Computed properties of Rb4CuAgP2 (Cm)

Rb4CuAgP2 was built from Na2AgP (Cmcm; itself a constructed crystal) by replacing Na by Rb, then making a 1 + 1 superlattice of Ag and Cu (001) planes (on the ordered crystal's own axes), then rearranging the Cu and Ag atoms into a pattern of space group Cm.

Structure relaxed by HSE06 in the program VASP. Relaxed separately: r2SCAN (VASP).

Computing times, on virtual CPUs of a shared Intel Xeon server
Method | k-points | One run
HSE06 (VASP) | 2×2×2 | 19 min on 16 CPUs
r2SCAN (VASP) | 3×3×2 | 5.3 min on 16 CPUs
revPBE0 (VASP) | 2×2×1 | 4.2 min on 12 CPUs
One run is the wall time to compute the 24-atom cell from scratch, at fixed geometry with those k-points, plus any analysis of its bands, orbitals and charges, which differs between methods. Semilocal runs correct the energies, forces and stresses of HSE06 (VASP) for a coarse k-mesh, and a single run's time leaves them out.

The formation energy's elemental references include orthorhombic P. The HSE06 k-mesh is coarse, which can put its gap about 0.05 eV off.

Property | Method and value
Band gap (eV) | HSE06 gives 1.84, r2SCAN gives 1.34
Formation energy (eV/atom) | HSE06 gives −0.334, r2SCAN gives −0.401
Volume per atom (Å³) | HSE06 gives 30.94, r2SCAN gives 30.30

In HSE06 the gap is direct in this ordered cell; the valence edge is mainly P p and Cu d. revPBE0 typically makes a semiconductor's gap 0.6 eV too wide. The hybrid revPBE0 in the program VASP disagrees on the band gap, giving 2.58 eV.

At 0 K, the machine-learned potential PET-OMat-S finds no imaginary vibration at the zone centre.

Monoclinic, Cm (No. 8), with a = 14.591 Å, b = 10.397 Å, c = 9.850 Å, β = 96.3°
Rb 4b (0.3006, 0.3312, 0.846), 4b (0.1303, 0.1692, 0.514), 4b (0.4618, 0.1697, 0.176), 4b (0.0378, 0.3309, 0.824), 4b (0.3689, 0.3308, 0.488), 4b (0.2001, 0.1689, 0.153)
P 2a (0.6626, 0, 0.580), 2a (0.9879, 0, 0.227), 2a (0.3353, 0, 0.896), 2a (0.6814, 0, 0.090), 2a (0.0027, 0, 0.771), 2a (0.3312, 0, 0.435)
Cu 2a (0.9969, 0, 0.999), 2a (0.3334, 0, 0.666), 2a (0.8343, 0, 0.162)
Ag 2a (0.6692, 0, 0.334), 2a (0.1690, 0, 0.833), 2a (0.4972, 0, 0.504)